Relaxed point defects in ThSi (Pnma)

Each is one defect in a periodic cell, named by the atoms that it adds and removes. Nearby atoms may have rearranged, and its site needn't be the most stable one. Unless it was free, the lattice is the bulk crystal's, which may come from another functional.

One Th vacancy (Si24Th23), relaxed in r2SCAN:
47
Lattice="-7.9894 0 5.9167 -15.9788 0 0 0 -12.3825 0" pbc="T T T"
Th -6.557 -11.351 0.683
Si -12.283 -9.292 0.691
Si -4.306 -9.278 0.736
Th -14.538 -7.217 0.747
Th -6.553 -7.229 0.738
Th -14.538 -3.101 0.747
Th -6.553 -3.09 0.738
Si -12.283 -1.027 0.691
Si -4.306 -1.041 0.736
Si -12.28 -5.159 0.759
Si -4.295 -5.159 0.767
Th -18.591 -11.351 2.231
Th -10.52 -11.351 2.222
Si -16.256 -9.318 2.239
Si -8.284 -9.297 2.201
Th -18.546 -7.232 2.241
Th -10.534 -7.231 2.248
Si -16.291 -5.159 2.231
Si -8.284 -5.159 2.232
Th -18.546 -3.087 2.241
Th -10.534 -3.088 2.248
Si -16.256 -1.001 2.239
Si -8.284 -1.021 2.201
Si -15.707 -11.351 3.649
Si -7.742 -11.351 3.561
Th -13.425 -9.297 3.638
Th -13.425 -1.022 3.638
Th -5.445 -9.348 3.716
Si -15.685 -7.235 3.706
Th -13.416 -5.159 3.701
Th -5.44 -5.159 3.705
Si -15.685 -3.084 3.706
Th -5.445 -0.971 3.716
Si -7.669 -7.251 3.751
Si -7.669 -3.068 3.751
Si -11.67 -11.351 5.133
Si -19.66 -11.351 5.176
Th -17.421 -9.301 5.187
Th -9.402 -9.314 5.203
Si -11.675 -7.254 5.158
Si -19.678 -7.24 5.194
Th -17.414 -5.159 5.2
Th -9.424 -5.159 5.194
Si -19.678 -3.079 5.194
Si -11.675 -3.065 5.158
Th -17.421 -1.017 5.187
Th -9.402 -1.005 5.203

One Si vacancy (Si23Th24), relaxed in r2SCAN:
47
Lattice="-7.9894 0 5.9167 -15.9788 0 0 0 -12.3825 0" pbc="T T T"
Th -14.516 -7.209 0.726
Th -6.564 -7.236 0.74
Si -12.242 -5.159 0.749
Si -4.314 -5.159 0.732
Th -14.516 -3.11 0.726
Th -6.564 -3.083 0.74
Th -14.549 -11.351 0.79
Th -6.522 -11.351 0.829
Si -12.268 -9.298 0.765
Si -4.277 -9.297 0.758
Si -12.268 -1.021 0.765
Si -4.277 -1.022 0.758
Si -8.292 -9.294 2.237
Si -16.264 -9.216 2.241
Th -18.561 -7.208 2.237
Th -10.541 -7.236 2.242
Si -16.284 -5.159 2.201
Si -8.284 -5.159 2.22
Th -18.561 -3.111 2.237
Th -10.541 -3.083 2.242
Si -16.264 -1.103 2.241
Si -8.292 -1.025 2.237
Th -18.482 -11.351 2.257
Th -10.553 -11.351 2.257
Th -13.434 -9.284 3.725
Th -5.423 -9.303 3.703
Si -15.683 -7.222 3.68
Si -7.679 -7.225 3.72
Th -13.412 -5.159 3.685
Th -5.417 -5.159 3.7
Si -15.683 -3.097 3.68
Si -7.679 -3.093 3.72
Th -13.434 -1.035 3.725
Th -5.423 -1.015 3.703
Si -7.693 -11.351 3.777
Si -19.643 -11.351 5.196
Si -11.686 -11.351 5.222
Th -17.371 -9.274 5.203
Th -9.419 -9.285 5.214
Si -19.652 -7.248 5.187
Si -11.686 -7.234 5.17
Th -17.407 -5.159 5.191
Th -9.437 -5.159 5.181
Si -19.652 -3.07 5.187
Si -11.686 -3.084 5.17
Th -17.371 -1.045 5.203
Th -9.419 -1.034 5.214
